Relaxed surfaces of NaWO4F8VRb4 (P21/m)

Miller indices refer to the conventional cell with roughly a = 10.2 Å, b = 5.9 Å, c = 10.2 Å, beta = 110.0°. A slab's termination, or an adsorbate's site, needn't be the most stable one. Unless it was free, the lattice is the bulk crystal's, which may come from another functional.

A (001) slab (32 F, 4 Na, 16 O, 16 Rb, 4 V and 4 W atoms), relaxed in r2SCAN+rVV10:
76
Lattice="5.9269 0 0 0 10.2801 0 0 0 33.2042" pbc="T T F"
Rb 4.445 6.136 8.09
Rb 1.482 0.659 8.159
F 4.445 0.706 8.363
O 0.137 3.579 8.363
O 2.826 3.579 8.363
F 1.482 5.95 8.371
O 3.161 8.66 8.418
O 5.729 8.66 8.418
W 1.482 4.248 9.221
V 4.445 9.322 9.187
F 3.1 0.019 10.527
F 5.79 0.019 10.527
Rb 4.445 2.444 10.523
F 0.168 5.176 10.529
F 2.795 5.176 10.529
F 1.482 2.879 10.616
F 4.445 7.975 10.587
Rb 1.482 7.874 10.7
Na 1.482 0.845 11.834
Na 4.445 6.183 11.873
F 4.445 4.143 12.974
Rb 4.445 9.417 12.985
F 3.139 1.868 13.074
F 5.752 1.868 13.074
Rb 1.482 4.593 13.066
F 1.482 9.322 13.138
F 0.148 7.011 13.174
F 2.815 7.011 13.174
W 4.445 2.783 14.375
V 1.482 7.969 14.518
F 4.445 1.074 15.216
O 3.095 3.475 15.21
O 5.795 3.475 15.21
F 1.482 6.28 15.321
O 0.194 8.617 15.303
O 2.77 8.617 15.303
Rb 1.482 0.953 15.709
Rb 4.445 6.241 15.656
Rb 1.482 4.291 17.548
Rb 4.445 9.58 17.495
O 3.157 1.916 17.901
O 5.733 1.916 17.901
F 4.445 4.253 17.883
O 0.132 7.058 17.994
O 2.832 7.058 17.994
F 1.482 9.459 17.989
V 4.445 2.564 18.686
W 1.482 7.75 18.829
F 3.112 3.522 20.03
F 5.779 3.522 20.03
F 4.445 1.211 20.066
Rb 4.445 5.94 20.138
F 0.175 8.665 20.13
F 2.788 8.665 20.13
Rb 1.482 1.116 20.219
F 1.482 6.39 20.23
Na 1.482 4.35 21.331
Na 4.445 9.688 21.37
Rb 4.445 2.659 22.505
F 1.482 2.558 22.617
F 4.445 7.653 22.588
F 0.137 0.234 22.677
F 2.827 0.234 22.677
F 3.131 5.357 22.676
F 5.759 5.357 22.676
Rb 1.482 8.088 22.681
V 1.482 1.211 24.018
W 4.445 6.285 23.983
O 0.198 1.873 24.786
O 2.766 1.873 24.786
F 4.445 4.583 24.833
O 3.101 6.954 24.841
O 5.79 6.954 24.841
F 1.482 9.827 24.842
Rb 4.445 9.874 25.045
Rb 1.482 4.397 25.114

A (111) slab (48 F, 6 Na, 24 O, 24 Rb, 6 V and 6 W atoms), relaxed in r2SCAN+rVV10 with the first 40 atoms held:
114
Lattice="11.7711 0 0 -0.082 11.866 0 0 0 28.3355" pbc="T T F"
Na 7.286 4.336 12.058
Na 7.139 10.453 12.114
F 2.952 3.027 12.233
F 2.811 9.03 12.211
O 2.918 5.78 12.259
O 2.783 11.698 12.267
Rb 5.356 1.369 12.769
Rb 5.119 7.58 12.828
F 5.01 10.344 12.828
F 5.11 4.377 12.886
W 3.123 4.509 13.417
V 2.963 10.494 13.368
F 7.589 6.116 13.549
F 7.758 0.141 13.611
F 7.775 2.807 13.632
F 7.647 8.746 13.614
Rb 1.099 1.436 13.984
Rb 1.062 7.502 14.082
O 1.485 10.402 14.077
O 1.559 4.423 14.155
O 9.882 7.385 14.181
O 9.956 1.406 14.259
Rb 10.379 4.306 14.254
Rb 10.342 10.372 14.351
F 3.794 3.062 14.722
F 3.666 9.001 14.704
F 3.683 11.667 14.724
F 3.852 5.692 14.786
W 8.318 7.299 14.919
V 8.478 1.314 14.968
F 6.332 7.431 15.45
F 6.431 1.464 15.507
Rb 6.322 4.228 15.508
Rb 6.085 10.439 15.567
O 8.658 0.11 16.068
F 8.63 2.778 16.124
O 8.523 6.028 16.077
F 8.489 8.781 16.103
Na 4.302 1.355 16.222
Na 4.155 7.472 16.277
F 5.831 6.022 8.024
F 5.888 0.16 8.079
O 5.914 2.861 8.132
O 5.758 8.802 8.069
Na 10.115 1.545 8.174
Rb 8.017 10.506 8.638
F 8.099 1.471 8.73
Rb 8.322 4.509 8.775
F 7.94 7.383 8.817
V 6.037 1.628 9.175
W 5.981 7.508 9.183
F 10.538 9.145 9.33
F 10.791 3.126 9.378
F 10.629 11.763 9.383
F 10.79 5.71 9.577
O 4.529 1.548 9.868
Rb 4.21 4.392 9.861
O 4.388 7.374 9.896
O 1.114 10.385 9.921
Rb 4.163 10.544 10.011
O 1.259 4.369 10.1
Rb 1.5 7.265 10.226
Rb 1.678 1.491 10.255
F 6.72 0.106 10.564
F 6.739 2.783 10.588
F 6.615 6.05 10.572
F 6.635 8.71 10.605
W 11.316 10.275 10.655
V 11.526 4.307 10.753
F 9.33 10.438 11.241
Rb 9.292 7.223 11.274
Rb 9.15 1.558 11.45
F 9.388 4.426 11.366
O 11.632 3.072 11.845
O 11.536 9.018 11.83
F 11.492 11.765 11.851
F 11.668 5.725 11.98
F 11.544 6.083 16.356
F 11.72 0.043 16.485
O 11.677 2.79 16.505
O 11.58 8.736 16.49
Rb 2.291 10.25 16.886
F 2.053 7.382 16.97
F 2.111 1.37 17.094
Rb 2.149 4.585 17.062
V 11.686 7.501 17.583
W 0.125 1.533 17.68
F 4.806 3.098 17.731
F 4.702 9.025 17.747
F 4.826 5.758 17.764
F 4.721 11.702 17.772
Rb 9.941 4.543 18.109
Rb 9.763 10.317 18.08
O 10.182 7.439 18.236
Rb 7.278 1.264 18.325
O 10.328 1.423 18.414
O 7.053 4.434 18.44
Rb 7.232 7.416 18.474
O 6.912 10.26 18.467
F 0.651 6.098 18.759
F 0.812 0.045 18.953
F 0.903 2.663 19.006
F 0.65 8.682 18.958
W 5.46 4.3 19.152
V 5.404 10.18 19.16
F 3.501 4.425 19.518
Rb 3.119 7.299 19.56
F 3.342 10.337 19.606
Rb 3.424 1.302 19.697
O 5.527 8.946 20.203
Na 1.326 10.263 20.161
O 5.683 3.006 20.267
F 5.61 5.786 20.312
F 5.553 11.648 20.257
